Relaxed structures: P63/mmc LiNbO2(0001) on P63mc ZnO(11-20)

4 cells of LiNbO2(0001) on 1 of ZnO(11-20), with [01-10] along [0001]; the film is strained by +3.7% and −3.4% in the plane and +0.2% along its normal. The learned potential PET-MAD placed the film on the substrate, for up to three pairs of terminations. DFT then relaxed up to 6 Å on each side of the interface, with the rest of the substrate held and the rest of the film rigid, and the same atoms of each slab alone.

The interface (16 Li, 16 Nb, 60 O and 28 Zn atoms), relaxed in r2SCAN+rVV10:
120
Lattice="5.2019 0 0 0 5.5981 0 0 0 56" pbc="T T F"
O 3.242 0.98 6.715
O 0.642 4.628 6.717
Zn 5.065 0.711 6.96
Zn 2.465 4.895 6.963
O 0.631 1.843 8.336
Zn 2.601 1.911 8.286
Zn 0 3.692 8.284
O 3.232 3.761 8.335
O 3.218 0.95 9.933
O 0.618 4.651 9.934
Zn 5.193 0.916 9.967
Zn 2.592 4.683 9.968
O 0.627 1.866 11.556
Zn 2.603 1.866 11.556
Zn 0.002 3.732 11.556
O 3.228 3.732 11.556
Zn 0.002 0.933 13.172
O 3.228 0.933 13.172
O 0.627 4.665 13.172
Zn 2.603 4.665 13.172
O 0.627 1.866 14.788
Zn 2.603 1.866 14.788
Zn 0.002 3.732 14.788
O 3.228 3.732 14.788
Zn 0.002 0.933 16.404
O 3.228 0.933 16.404
O 0.627 4.665 16.404
Zn 2.603 4.665 16.404
O 0.627 1.866 18.02
Zn 2.603 1.866 18.02
Zn 0.002 3.732 18.02
O 3.228 3.732 18.02
Zn 0.002 0.933 19.636
O 3.228 0.933 19.636
O 0.627 4.665 19.636
Zn 2.603 4.665 19.636
O 0.627 1.866 21.252
Zn 2.603 1.866 21.252
Zn 0.002 3.732 21.252
O 3.228 3.732 21.252
Zn 5.184 0.927 22.845
Zn 2.583 4.669 22.846
O 3.209 0.936 22.881
O 0.608 4.66 22.882
O 0.586 1.848 24.481
Zn 2.561 1.881 24.469
O 3.187 3.746 24.481
Zn 5.162 3.713 24.469
Zn 5.127 0.871 26.05
Zn 2.526 4.721 26.051
O 3.159 0.979 26.151
O 0.558 4.613 26.152
Zn 2.42 2.071 27.595
Zn 5.021 3.52 27.595
O 0.559 1.779 27.656
O 3.16 3.812 27.656
Li 0.152 0.845 29.19
Li 2.752 4.743 29.191
O 1.848 0.669 30.216
O 4.449 4.916 30.216
O 4.46 2.091 30.285
O 1.859 3.494 30.284
Nb 3.579 0.701 31.549
Nb 0.992 2.099 31.542
Nb 3.592 3.486 31.542
Nb 0.978 4.884 31.549
O 1.848 0.692 32.865
O 4.457 2.092 32.873
O 1.856 3.493 32.873
O 4.449 4.893 32.865
Li 0.072 0.695 34.136
Li 2.669 2.095 34.14
Li 0.068 3.491 34.14
Li 2.673 4.891 34.136
O 3.468 0.694 35.42
O 0.867 2.093 35.42
O 3.468 3.492 35.42
O 0.867 4.892 35.42
Nb 1.748 0.693 36.744
Nb 4.349 2.092 36.744
Nb 1.748 3.492 36.744
Nb 4.349 4.891 36.744
O 3.468 0.692 38.068
O 0.867 2.092 38.068
O 3.468 3.491 38.068
O 0.867 4.891 38.068
Li 0.031 0.692 39.34
Li 2.632 2.092 39.34
Li 0.031 3.491 39.34
Li 2.632 4.891 39.34
O 1.796 0.691 40.614
O 4.397 2.091 40.614
O 1.796 3.49 40.614
O 4.397 4.89 40.614
Nb 3.517 0.691 41.936
Nb 0.916 2.09 41.936
Nb 3.517 3.49 41.936
Nb 0.916 4.89 41.936
O 1.796 0.692 43.258
O 4.397 2.091 43.258
O 1.796 3.491 43.258
O 4.397 4.89 43.258
Li 0.039 0.691 44.525
Li 2.605 2.092 44.536
Li 0.039 3.49 44.525
Li 2.605 4.891 44.536
O 3.417 0.695 45.766
O 0.867 2.095 45.806
O 3.417 3.494 45.766
O 0.867 4.894 45.806
Nb 4.311 2.093 47.068
Nb 4.311 4.892 47.068
Nb 1.736 0.694 47.153
Nb 1.736 3.493 47.153
O 3.478 0.693 48.388
O 3.478 3.492 48.388
O 0.798 2.092 48.465
O 0.798 4.891 48.465
Li 5.109 0.694 49.297
Li 5.109 3.493 49.297

The strained slab of P63/mmc LiNbO2(0001) alone (16 Li, 16 Nb and 32 O atoms), relaxed in r2SCAN+rVV10:
64
Lattice="5.2019 0 0 0 5.5981 0 0 0 33.6" pbc="T T F"
Li 0.115 0.773 6.783
Li 2.716 4.814 6.783
O 1.81 0.662 7.656
O 4.462 2.086 7.732
O 1.861 3.502 7.732
O 4.411 4.926 7.656
Nb 3.564 0.705 9.023
Nb 0.982 2.103 9.007
Nb 3.583 3.485 9.007
Nb 0.963 4.883 9.023
O 1.835 0.696 10.339
O 4.451 2.096 10.341
O 1.85 3.492 10.341
O 4.436 4.893 10.339
Li 0.066 0.696 11.604
Li 2.656 2.096 11.611
Li 0.054 3.493 11.611
Li 2.666 4.893 11.604
O 3.47 0.695 12.888
O 0.869 2.095 12.888
O 3.47 3.494 12.888
O 0.869 4.894 12.888
Nb 1.75 0.695 14.213
Nb 4.351 2.094 14.213
Nb 1.75 3.494 14.213
Nb 4.351 4.893 14.213
O 3.469 0.694 15.537
O 0.869 2.093 15.537
O 3.469 3.493 15.537
O 0.869 4.892 15.537
Li 0.033 0.694 16.808
Li 2.633 2.094 16.808
Li 0.033 3.493 16.808
Li 2.633 4.893 16.808
O 1.798 0.693 18.082
O 4.399 2.092 18.082
O 1.798 3.492 18.082
O 4.399 4.891 18.082
Nb 3.519 0.693 19.404
Nb 0.918 2.092 19.404
Nb 3.519 3.492 19.404
Nb 0.918 4.891 19.404
O 1.797 0.693 20.727
O 4.398 2.093 20.727
O 1.797 3.492 20.727
O 4.398 4.892 20.727
Li 0.041 0.693 21.993
Li 2.606 2.094 22.005
Li 0.041 3.492 21.993
Li 2.606 4.893 22.005
O 3.419 0.697 23.235
O 3.419 3.496 23.235
O 0.869 2.096 23.274
O 0.869 4.895 23.274
Nb 4.312 2.095 24.536
Nb 4.312 4.894 24.536
Nb 1.738 0.696 24.622
Nb 1.738 3.495 24.622
O 3.479 0.694 25.856
O 0.8 2.094 25.934
O 3.479 3.493 25.856
O 0.8 4.893 25.934
Li 5.11 0.696 26.766
Li 5.11 3.494 26.766
